Relaxed structures: CuZn(110) on HfO2(101) (tetragonal zirconia structure)

The metal film is strained to fit the substrate, and the learned potential PET-MAD placed it. DFT then relaxed the substrate's upper half and the film's two nearest planes, with the rest of the film rigid.

The substrate's slab alone (24 Hf and 48 O atoms), relaxed in r2SCAN+rVV10:
72
Lattice="-6.2853 7.1372 0 -6.2853 -7.1372 0 0 0 27.575" pbc="T T F"
O -7.322 -5.54 5.5
O -7.322 -1.971 5.5
O -7.322 1.598 5.5
O -7.322 5.166 5.5
O -4.501 -3.613 5.749
O -10.786 -0.045 5.749
O -4.501 -0.045 5.749
O -4.501 3.524 5.749
Hf -5.469 -5.418 6.359
Hf -8.534 -3.506 6.448
Hf -5.469 -1.849 6.359
Hf -8.534 0.063 6.448
Hf -2.248 0.063 6.448
Hf -5.469 1.719 6.359
Hf -8.534 3.631 6.448
Hf -5.469 5.288 6.359
O -9.366 -1.778 7.045
O -3.081 -1.778 7.045
O -9.366 1.79 7.045
O -3.081 1.79 7.045
O -6.664 -3.693 7.266
O -6.664 -0.125 7.266
O -0.379 -0.125 7.266
O -6.664 3.444 7.266
O -5.237 -5.47 8.417
O -5.237 -1.901 8.417
O -5.237 1.667 8.417
O -5.237 5.236 8.417
O -8.788 -3.569 8.719
O -8.788 0 8.719
O -2.503 0 8.719
O -8.788 3.569 8.719
Hf -6.492 -3.569 9.303
Hf -9.635 -1.784 9.303
Hf -3.349 -1.784 9.303
Hf -6.492 0 9.303
Hf -0.207 0 9.303
Hf -9.635 1.784 9.303
Hf -3.349 1.784 9.303
Hf -6.492 3.569 9.303
O -7.376 -5.357 9.901
O -7.376 -1.789 9.901
O -7.376 1.78 9.901
O -7.376 5.349 9.901
O -4.611 -3.685 10.186
O -10.897 -0.117 10.186
O -4.611 -0.117 10.186
O -4.611 3.452 10.186
O -9.482 -1.906 11.343
O -3.196 -1.906 11.343
O -9.482 1.662 11.343
O -3.196 1.662 11.343
O -6.76 -3.57 11.558
O -6.76 -0.001 11.558
O -0.474 -0.001 11.558
O -6.76 3.568 11.558
Hf -7.607 -5.303 12.152
Hf -4.387 -3.631 12.246
Hf -7.607 -1.734 12.152
Hf -10.673 -0.062 12.246
Hf -4.387 -0.062 12.246
Hf -7.607 1.835 12.152
Hf -4.387 3.506 12.246
Hf -7.607 5.403 12.152
O -5.353 -5.398 12.861
O -5.353 -1.83 12.861
O -5.353 1.739 12.861
O -5.352 5.308 12.861
O -8.81 -3.742 13.096
O -8.81 -0.173 13.096
O -2.524 -0.173 13.096
O -8.81 3.395 13.096

The strained film alone (32 Cu and 32 Zn atoms), relaxed in r2SCAN+rVV10:
64
Lattice="-6.2853 7.1372 0 -6.2853 -7.1372 0 0 0 27.575" pbc="T T F"
Zn -4.823 -3.937 14.897
Zn -9.537 -2.152 14.897
Zn -5.609 -1.26 14.897
Zn -1.681 -0.368 14.897
Zn -10.323 0.524 14.897
Zn -6.395 1.416 14.897
Zn -2.466 2.308 14.897
Zn -7.18 4.093 14.897
Cu -6.395 -5.721 15.206
Cu -7.18 -3.045 15.206
Cu -3.252 -2.152 15.206
Cu -7.966 -0.368 15.206
Cu -4.038 0.524 15.206
Cu -8.752 2.308 15.206
Cu -4.823 3.201 15.206
Cu -5.609 5.877 15.206
Cu -9.142 -3.49 17.16
Cu -5.213 -2.597 17.16
Cu -9.928 -0.813 17.16
Cu -5.999 0.079 17.16
Cu -2.071 0.971 17.16
Cu -10.713 1.863 17.16
Cu -6.785 2.755 17.16
Cu -7.571 5.432 17.16
Zn -6.785 -4.381 17.278
Zn -7.571 -1.705 17.278
Zn -3.642 -0.813 17.278
Zn -12.285 0.079 17.278
Zn -8.356 0.972 17.278
Zn -4.428 1.864 17.278
Zn -9.142 3.648 17.278
Zn -5.214 4.54 17.278
Cu -6.386 -5.718 19.348
Zn -4.815 -3.934 19.348
Cu -7.171 -3.042 19.348
Zn -9.528 -2.149 19.348
Cu -3.243 -2.15 19.348
Zn -5.6 -1.257 19.348
Cu -7.957 -0.365 19.348
Zn -1.672 -0.365 19.348
Zn -10.314 0.527 19.348
Cu -4.029 0.527 19.348
Zn -6.386 1.419 19.348
Cu -8.743 2.311 19.348
Zn -2.458 2.311 19.348
Cu -4.815 3.203 19.348
Zn -7.171 4.096 19.348
Cu -5.6 5.88 19.348
Zn -6.779 -4.38 21.403
Cu -9.136 -3.488 21.403
Cu -5.207 -2.596 21.403
Zn -7.564 -1.704 21.403
Cu -9.921 -0.811 21.403
Zn -3.636 -0.811 21.403
Zn -12.278 0.081 21.403
Cu -5.993 0.081 21.403
Zn -8.35 0.973 21.403
Cu -2.065 0.973 21.403
Cu -10.707 1.865 21.403
Zn -4.422 1.865 21.403
Cu -6.779 2.757 21.403
Zn -9.136 3.649 21.403
Zn -5.207 4.542 21.403
Cu -7.564 5.434 21.403
